Relaxed surfaces of InTaF6 (Ia-3)

Miller indices refer to the conventional cell with roughly a = 10.4 Å. A slab's termination, or an adsorbate's site, needn't be the most stable one. Unless it was free, the lattice is the bulk crystal's, which may come from another functional.

A (110) slab (48 F, 8 In and 8 Ta atoms), relaxed in r2SCAN:
64
Lattice="9.0182 0 0 -3.0061 8.5025 0 0 0 29.5247" pbc="T T F"
F 6.019 0.111 7.67
F -1.478 5.104 7.774
F 0.635 7.327 8.072
F 3.931 1.421 8.859
F -0.926 2.705 8.914
Ta 1.844 8.289 9.114
F 5.65 3.932 9.295
In 8.671 0.14 9.366
Ta -1.527 4.421 9.505
F 2.861 6.689 9.514
In 3.036 4.06 9.628
F 0.276 4.916 9.896
F 6.183 0.726 10.211
F -2.052 6.105 10.24
F 0.824 7.99 10.711
F 0.771 1.639 11.155
F 7.385 3.682 11.302
F 4.288 5.075 11.624
F 5.054 7.693 11.786
F 3.222 2.092 12.164
F 1.357 3.909 12.506
In -0.002 6.341 12.684
F 2.68 6.906 12.744
In 6.102 1.951 12.796
Ta 1.468 2.045 12.91
Ta 4.487 6.361 13.047
F 1.627 0.181 13.248
F 6.279 5.793 13.285
F -0.33 2.046 13.556
F 3.897 5.043 14.286
F 4.622 7.658 14.424
F 2.1 2.412 14.655
F 4.58 0.658 14.87
F -0.332 4.785 15.101
F 6.462 3.23 15.239
F 2.038 6.748 15.968
F 6.375 5.725 16.24
F -0.372 7.971 16.276
Ta 7.508 4.225 16.478
Ta 1.439 8.443 16.615
In 2.812 4.278 16.729
F -0.394 2.703 16.781
In 5.979 8.488 16.84
F 6.239 0.457 17.019
F 3.904 1.609 17.361
F -0.443 5.204 17.738
F 6.362 3.608 17.901
F 4.016 6.064 18.223
F 1.288 7.65 18.37
F 1.246 1.315 18.814
F 1.63 3.946 19.314
F 6.439 6.477 19.284
F 4.543 8.276 19.629
In 5.821 2.09 19.897
F -0.66 2.802 20.011
Ta 4.677 6.411 20.019
F 4.829 4.512 20.229
In 0.248 6.096 20.159
Ta 1.189 2.376 20.411
F 2.859 6.406 20.611
F 3.036 2.054 20.666
F 0.684 0.915 21.453
F 5.305 6.685 21.751
F 1.104 3.586 21.855

A (110) slab (72 F, 12 In and 12 Ta atoms), relaxed in r2SCAN:
96
Lattice="9.0182 0 0 -3.0061 8.5025 0 0 0 36.888" pbc="T T F"
F 6.002 0.127 7.686
F -1.491 5.114 7.783
F 0.615 7.348 8.086
F 3.916 1.438 8.878
F -0.934 2.717 8.923
Ta 1.827 8.305 9.131
In 8.653 0.164 9.349
F 5.643 3.941 9.31
Ta -1.535 4.435 9.517
F 2.841 6.701 9.524
In 3.023 4.076 9.618
F 0.271 4.93 9.897
F 6.171 0.737 10.225
F -2.059 6.119 10.249
F 0.811 8.003 10.728
F 0.789 1.639 11.14
F 7.386 3.696 11.311
F 4.281 5.117 11.606
F 5.069 7.729 11.789
F 3.229 2.105 12.168
F 1.353 3.912 12.491
In 0.01 6.342 12.716
In 6.082 1.955 12.817
F 2.7 6.958 12.765
Ta 1.468 2.049 12.899
Ta 4.503 6.386 13.035
F 1.643 0.189 13.25
F 6.292 5.803 13.262
F -0.331 2.031 13.537
F 3.908 5.059 14.262
F 4.668 7.66 14.437
F 2.086 2.433 14.649
F 4.551 0.723 14.882
F -0.286 4.694 15.053
F 6.471 3.207 15.263
F 2.026 6.863 16.054
F 6.488 5.735 16.215
F -0.393 8.057 16.351
Ta -1.453 4.189 16.472
Ta 4.423 0.064 16.657
In 2.746 4.278 16.667
F -0.366 2.644 16.79
In 5.924 8.388 16.858
F 6.224 0.595 17.024
F 3.856 1.771 17.302
F -0.312 5.167 17.664
F 6.443 3.687 17.934
F 3.992 5.99 18.44
F 1.31 7.886 18.448
F 1.328 0.926 18.954
F 1.969 3.554 19.224
F 6.397 6.352 19.586
F 4.498 8.192 19.865
In 5.933 2.004 20.03
F -0.391 2.662 20.098
In 0.112 6.141 20.221
Ta 4.598 6.317 20.231
Ta 1.427 2.152 20.416
F 4.721 4.441 20.537
F 3.244 1.652 20.673
F 2.789 6.323 20.834
F 0.866 0.793 21.625
F 1.515 3.42 21.835
F 5.177 6.657 22.006
F -1.408 4.904 22.239
F 5.666 0.578 22.451
F 0.461 7.497 22.626
F 8.037 2.491 23.351
F 3.374 1.49 23.626
F 5.643 3.737 23.638
Ta 1.513 8.5 23.853
Ta 7.455 4.193 23.989
In 8.834 0.009 24.071
F 2.654 6.991 24.123
In 2.97 4.249 24.172
F 0.231 4.705 24.397
F 6.921 5.871 24.72
F 5.597 0.978 25.099
F 0.391 7.867 25.282
F 1.022 1.818 25.577
F 7.295 3.416 25.748
F 4.269 5.558 26.16
F 3.449 2.224 26.639
F 4.65 8.189 26.663
F 1.552 4.024 26.991
In -0.171 6.334 27.27
Ta 1.687 2.157 27.371
F 2.364 7.038 27.364
In 6.288 1.836 27.539
F 1.835 0.257 27.578
Ta 4.215 6.616 27.757
F -0.133 2.151 27.966
F 6.063 6.297 28.01
F 3.717 5.155 28.802
F 2.312 2.425 29.105
F 4.131 7.827 29.202

A (321) slab (96 F, 16 In and 16 Ta atoms), relaxed in r2SCAN with the first 58 atoms held:
128
Lattice="9.0182 0 0 -3.0061 22.4955 0 0 0 28.1299" pbc="T T F"
In 0 2.41 11.817
Ta 4.509 2.41 11.817
Ta -1.503 13.658 11.817
In 3.006 13.658 11.817
F 0.926 16.75 11.993
F 4.393 8.007 12.23
F 7.399 6.397 12.331
F 5.708 13.832 12.405
F 5.624 1.063 12.582
F 5.624 3.746 12.601
F -1.387 11.993 12.743
F 2.702 10.062 12.764
F 0.926 4.729 13.016
F 5.624 16.882 13.052
F 5.708 20.293 13.066
F 0.926 0.212 13.226
In 0 9.641 13.209
Ta 4.509 9.641 13.209
F -0.926 19.069 13.192
Ta -1.503 20.889 13.209
In 3.006 20.889 13.209
F 3.394 2.399 13.366
F -0.926 14.553 13.402
F 0.305 21.484 13.352
F 1.387 7.289 13.675
F 6.317 9.22 13.653
F 3.394 15.536 13.817
F 3.394 18.218 13.835
F 3.311 5.45 14.013
F 1.619 12.885 14.087
F 4.625 11.275 14.188
F 8.092 2.532 14.425
Ta 1.503 5.624 14.6
In 6.012 5.624 14.6
In 0 16.872 14.6
Ta 4.509 16.872 14.6
F 3.933 8.716 14.776
F 4.393 22.468 15.013
F -1.619 20.858 15.114
F -0.305 5.798 15.188
F 5.624 15.525 15.366
F 5.624 18.208 15.384
F 5.708 2.028 15.547
F 1.619 3.959 15.526
F -0.388 8.848 15.835
F -0.305 12.259 15.849
F 0.926 19.191 15.799
In 3.006 1.607 15.992
Ta 7.515 1.607 15.992
F 2.08 11.035 15.975
Ta 1.503 12.855 15.992
In 6.012 12.855 15.992
F 0.926 14.674 16.009
F 3.311 13.45 16.135
F 3.394 16.861 16.149
F 2.08 6.518 16.185
F 0.305 1.185 16.437
F 1.387 21.75 16.458
F 3.084 10.482 7.914
F 3.753 20.987 7.858
F 0.713 9.086 8.05
F 0.689 11.78 8.143
F 7.513 6.87 8.578
F 7.601 0.957 8.661
F 2.208 18.442 8.835
F -2.706 21.358 8.813
Ta 1.598 10.411 9.047
In 6.719 10.362 9.176
In 0.423 21.376 9.415
Ta 4.552 21.729 9.377
F 1.645 15.885 9.568
F -0.238 17.888 9.818
F 2.448 9.007 10.087
F 2.753 21.929 10.114
F 5.569 2.462 10.27
F 8.08 4.755 10.277
F 5.642 6.027 10.336
F 0.058 10.355 10.279
F 2.41 11.664 10.262
F 6.932 12.681 10.272
F 4.575 20.015 10.302
Ta 7.473 6.536 10.421
Ta 1.549 17.579 10.371
In 5.87 17.801 10.536
In 2.888 6.545 10.592
F 0.268 7.135 10.622
F 6.939 8.397 10.677
F -1.699 15.295 10.88
F 3.423 1.005 11.042
F 3.365 17.35 11.016
F 8.155 0.001 11.055
F 3.31 3.7 11.088
F 1.489 19.319 11.238
F 0.314 13.503 11.281
F -1.325 20.909 11.303
F 5.108 10.537 11.639
F 6.239 7.696 16.462
F 4.374 4.704 16.609
F 3.383 19.953 16.555
F 7.693 3.301 16.919
F 6.651 10.294 16.98
F -1.33 17.4 17.13
In 3.099 8.64 17.307
Ta 1.66 20.083 17.339
Ta 7.572 8.691 17.438
In -2.643 19.835 17.4
F 6.958 0.78 17.577
F -1.774 14.764 17.618
F -0.598 6.988 17.83
F 1.411 12.851 17.873
F -0.144 20.179 18.001
F 1.887 18.33 18.135
F 5.396 16.621 18.248
F 4.665 2.789 18.399
F 2.389 4.206 18.376
F -0.053 9.566 18.352
Ta 4.234 4.621 18.533
F 3.793 6.5 18.515
In 2.668 15.983 18.494
F 6.11 5.111 18.592
Ta -1.779 16.335 18.707
In -0.499 4.703 18.862
F 2.319 20.868 18.897
F 6.535 8.542 18.995
F 0.094 16.117 19.022
F -1.81 17.992 19.625
F 6.766 15.375 20.234
F 4.186 4.576 20.4

A (312) slab (96 F, 16 In and 16 Ta atoms), relaxed in r2SCAN with the first 58 atoms held:
128
Lattice="9.0182 0 0 3.0061 22.4955 0 0 0 28.2192" pbc="T T F"
F 7.631 16.997 11.643
F 10.405 11.777 11.729
F 11.636 19.922 11.85
Ta 4.509 2.41 12.031
In 9.018 2.41 12.031
F 2.618 5.862 11.981
In 6.012 13.658 12.031
Ta 10.521 13.658 12.031
F 9.406 21.454 12.082
F 9.406 7.394 12.212
F 10.637 15.539 12.334
F 4.393 10.319 12.42
F 2.702 2.79 12.512
F 3.311 13.432 12.6
F 6.939 19.371 12.764
F 5.086 21.969 13.016
F 5.086 3.829 13.17
F 9.406 4.896 13.191
F 7.399 11.647 13.337
F 9.323 18.281 13.334
Ta 1.503 6.427 13.423
In 6.012 6.427 13.423
In 3.006 17.675 13.423
Ta 7.515 17.675 13.423
F 4.625 1.208 13.509
F 5.708 17.069 13.511
F 2.618 7.959 13.655
F 6.939 9.026 13.675
F 9.945 13.381 13.829
F 8.092 15.979 14.082
F 11.72 21.918 14.245
F 9.323 10.064 14.334
F 7.631 2.535 14.426
F 4.393 19.811 14.512
F 2.618 5.461 14.633
In 3.006 10.444 14.814
Ta 7.515 10.444 14.814
F 5.624 13.896 14.764
Ta 4.509 21.692 14.814
In 9.018 21.692 14.814
F 9.406 6.992 14.865
F 3.394 15.428 14.996
F 1.619 1.077 15.117
F 7.399 18.353 15.203
F 5.708 10.824 15.295
F 6.317 21.466 15.384
F 6.939 4.909 15.547
F 5.086 7.508 15.799
F 8.092 11.863 15.953
F 3.394 12.93 15.974
F 9.323 3.82 16.117
F 10.405 19.681 16.12
In 3.006 3.214 16.206
Ta 7.515 3.214 16.206
Ta 4.509 14.461 16.206
In 9.018 14.461 16.206
F 5.708 2.608 16.295
F 7.631 9.242 16.292
F 8.375 5.582 7.68
F 4.592 18.347 8.287
F 3.816 15.733 8.359
F 4.329 8.865 8.899
F 5.982 5.622 8.957
F 6.33 16.488 9.172
F 11.581 20.268 9.196
F 7.721 3.522 9.349
F 9.276 21.674 9.435
Ta 7.827 5.4 9.457
In 3.496 5.88 9.48
In 9.344 16.822 9.611
Ta 4.542 16.969 9.551
F 7.967 7.31 9.725
F 3.888 11.316 9.978
F 9.625 5.223 10.069
F 2.727 17.39 10.124
F 1.989 13.982 10.243
F 6.218 10.026 10.49
F 9.429 19.214 10.489
F 4.345 3.686 10.599
Ta 4.359 9.624 10.628
Ta 10.484 20.849 10.606
In 8.902 9.507 10.746
In 5.792 20.768 10.761
F 11.588 22.389 10.808
F 3.891 1.01 10.912
F 2.522 9.101 10.857
F 5.095 18.314 10.861
F 4.59 15.712 11.019
F 7.215 5.257 11.289
F 4.824 7.85 11.28
F 8.682 13.896 11.532
F 6.321 2.056 11.58
F 10.045 17.017 16.222
F 5.729 15.91 16.458
F 3.901 21.445 16.612
F 8.126 1.475 16.794
F 2.722 7.535 17.01
F 3.362 18.062 16.954
F 1.418 10.292 17.077
F 4.381 5.425 17.365
F 5.583 13.375 17.393
F 3.683 0.921 17.53
In 9.115 7.504 17.546
Ta 10.583 18.346 17.491
Ta 4.532 7.295 17.624
F 3.463 15.046 17.65
In 6.193 18.538 17.584
F 9.094 22.106 17.709
F 4.657 9.234 17.779
F 8.722 18.644 17.901
F 7.448 3.795 17.987
F 6.359 7.175 18.13
F 9.858 12.735 18.079
F 6.786 20.878 18.317
F 3.175 11.559 18.709
F 11.125 19.771 18.657
In 11.438 22.337 18.759
F 8.504 10.517 18.88
Ta 10.331 11.052 18.862
In 5.628 11.249 18.912
F 10.672 17.107 18.884
Ta 4.603 0.017 18.953
F 5.523 1.596 19.377
F 3.96 7.177 19.399
F 1.812 9.342 19.491
F 3.185 0.324 20.129
F 8.604 21.538 20.223
F 10.226 11.754 20.588

A (211) slab (72 F, 12 In and 12 Ta atoms), relaxed in r2SCAN with the first 56 atoms held:
96
Lattice="9.0182 0 0 0 14.7267 0 0 0 30.9167" pbc="T T F"
F 4.625 7.034 11.701
F 0.305 3.352 11.968
F 8.63 12.505 11.969
F 7.631 5.471 12.104
F 3.933 13.549 12.191
F 4.393 1.46 12.354
F 8.63 9.867 12.458
F 6.4 11.327 12.975
F 6.317 14.445 13.034
F 6.939 3.07 13.165
F 3.933 9.153 13.251
In 0 0 13.578
Ta 4.509 0 13.578
F 2.702 6.751 13.55
In 0 7.363 13.578
Ta 4.509 7.363 13.578
F 6.317 7.975 13.605
F 5.086 5.574 13.904
F 2.08 11.657 13.99
F 2.702 0.282 14.121
F 2.618 3.4 14.18
F 0.388 4.86 14.697
F 4.625 13.267 14.801
F 5.086 1.178 14.964
F 1.387 9.255 15.051
F 0.388 2.222 15.186
F 8.714 11.375 15.187
F 4.393 7.693 15.454
Ta 1.503 3.682 15.703
In 6.012 3.682 15.703
Ta 1.503 11.045 15.703
In 6.012 11.045 15.703
F 7.631 14.397 15.952
F 2.618 5.142 16.22
F 3.311 10.715 16.219
F 6.939 6.185 16.442
F 1.619 12.835 16.356
F 7.399 8.823 16.605
F 2.618 2.504 16.709
F 0.388 3.964 17.226
F 0.305 7.081 17.285
F 0.926 10.433 17.417
F 6.939 1.79 17.502
In 3.006 0 17.829
Ta 7.515 0 17.829
In 3.006 7.363 17.829
Ta 7.515 7.363 17.829
F 5.708 14.115 17.801
F 0.305 0.612 17.856
F 5.086 4.294 18.241
F 8.092 12.937 18.156
F 5.708 7.646 18.372
F 5.624 10.763 18.431
F 3.394 12.223 18.949
F 7.631 5.903 19.053
F 8.092 8.541 19.215
F 1.796 14.583 7.684
F 1.052 1.997 9.208
Ta 1.646 0.239 9.505
F 8.826 14.347 9.532
In 6.388 14.719 9.468
F 3.44 0.858 9.611
F 8.033 4.22 9.727
F 8.629 10.779 9.941
F 2.212 13.172 9.949
F 6.451 12.35 10.481
F 7.407 1.837 10.867
F 6.338 9.678 10.88
F 5.669 3.888 10.985
F 1.506 0.568 11.411
Ta 7.519 3.693 11.442
Ta 7.511 11.033 11.43
In 3.09 3.561 11.514
In 2.919 11.234 11.489
F 2.622 3.919 19.288
F 4.468 1.919 19.431
F 3.459 9.582 19.472
F 7.333 0.337 19.704
In 0.074 3.593 19.862
In 0.011 11.124 19.864
Ta 4.43 3.785 19.976
Ta 4.536 11.072 19.992
F 0.825 13.56 20.246
F 4.346 5.601 20.448
F 5.572 12.66 20.426
F 1.365 1.423 20.516
F 6.211 3.558 20.594
F 5.769 10.059 20.981
F 3.216 14.334 21.054
F 3.424 11.327 21.483
In 5.576 0.234 21.646
F 3.756 3.225 21.64
Ta 1.42 14.649 21.75
F 8.67 0.353 22.24
F 1.406 13.086 22.773
F 2.199 0.945 23.103

A (312) slab (96 F, 16 In and 16 Ta atoms), relaxed in r2SCAN with the first 71 atoms held:
128
Lattice="9.0182 0 0 3.0061 22.4955 0 0 0 29.2548" pbc="T T F"
F 4.393 3.613 11.927
F 6.317 10.247 11.925
Ta 4.509 9.641 12.013
In 9.018 9.641 12.013
In 6.012 20.889 12.013
Ta 10.521 20.889 12.013
F 2.702 9.035 12.102
F 4.625 15.669 12.099
F 11.636 22.42 12.245
F 3.933 0.992 12.266
F 6.939 5.347 12.42
F 5.086 7.945 12.672
F 8.714 13.884 12.836
F 6.317 2.03 12.924
F 7.631 16.997 13.016
F 10.405 11.777 13.102
F 11.636 19.922 13.224
Ta 4.509 2.41 13.405
In 9.018 2.41 13.405
F 2.618 5.862 13.354
In 6.012 13.658 13.405
Ta 10.521 13.658 13.405
F 9.406 21.454 13.455
F 9.406 7.394 13.586
F 10.637 15.539 13.707
F 4.393 10.319 13.793
F 2.702 2.79 13.885
F 3.311 13.432 13.974
F 6.939 19.371 14.137
F 5.086 21.969 14.39
F 5.086 3.829 14.544
F 9.406 4.896 14.564
F 7.399 11.647 14.71
F 9.323 18.281 14.708
Ta 1.503 6.427 14.796
In 6.012 6.427 14.796
In 3.006 17.675 14.796
Ta 7.515 17.675 14.796
F 4.625 1.208 14.882
F 5.708 17.069 14.885
F 2.618 7.959 15.028
F 6.939 9.026 15.049
F 9.945 13.381 15.203
F 8.092 15.979 15.455
F 11.72 21.918 15.619
F 9.323 10.064 15.707
F 7.631 2.535 15.799
F 4.393 19.811 15.885
F 2.618 5.461 16.007
F 5.624 13.896 16.137
F 9.406 6.992 16.239
In 3.006 10.444 16.188
Ta 7.515 10.444 16.188
Ta 4.509 21.692 16.188
In 9.018 21.692 16.188
F 3.394 15.428 16.369
F 1.619 1.077 16.49
F 7.399 18.353 16.577
F 5.708 10.824 16.668
F 6.317 21.466 16.757
F 6.939 4.909 16.92
F 5.086 7.508 17.173
F 8.092 11.863 17.327
F 3.394 12.93 17.348
F 9.323 3.82 17.491
F 10.405 19.681 17.493
In 3.006 3.214 17.579
Ta 7.515 3.214 17.579
Ta 4.509 14.461 17.579
In 9.018 14.461 17.579
F 5.708 2.608 17.668
F 1.727 1.15 7.644
F 1.085 3.535 8.785
F 8.104 5.831 8.851
In 6.341 1.63 9.392
Ta 1.627 1.828 9.381
F 3.442 2.405 9.352
F 8.787 1.288 9.535
F 3.854 16.039 9.484
F 4.647 18.631 9.724
F 2.139 0.143 10.133
F 5.71 5.773 10.107
F 4.616 8.96 10.261
F 7.397 3.694 10.389
F 6.378 16.724 10.427
F 11.533 20.36 10.53
Ta 7.54 5.616 10.617
In 3.029 5.462 10.708
Ta 4.57 17.118 10.833
F 9.376 21.924 10.856
F 7.714 7.481 10.964
In 9.355 16.806 10.973
F 1.517 2.533 11.187
F 9.333 5.345 11.238
F 3.937 11.332 11.402
F 2.727 17.453 11.408
F 2.026 13.977 11.626
F 9.382 19.344 11.773
F 5.043 18.3 12.293
F 7.695 9.187 17.632
F 9.946 16.989 17.551
F 5.637 16.02 17.749
F 3.901 21.435 17.985
F 8.12 1.51 18.23
F 2.514 7.558 18.163
F 3.28 17.992 18.298
F 4.156 5.504 18.674
In 8.456 7.016 18.794
F 5.668 13.556 18.757
Ta 10.504 18.308 18.837
F 3.7 0.909 18.948
Ta 4.257 7.406 18.918
In 6.056 18.513 18.858
F 4.321 9.293 18.97
F 3.402 15.036 18.991
F 9.083 22.031 18.993
F 8.652 18.643 19.216
F 7.436 3.907 19.329
F 6.074 7.255 19.58
F 6.776 20.876 19.782
F 11.076 19.679 20.048
F 10.552 17.034 20.201
In 11.4 22.241 20.169
Ta 7.678 22.488 20.32
F 5.689 1.543 20.65
F 3.601 7.269 20.663
F 8.771 21.516 21.524
F 3.379 0.371 21.607
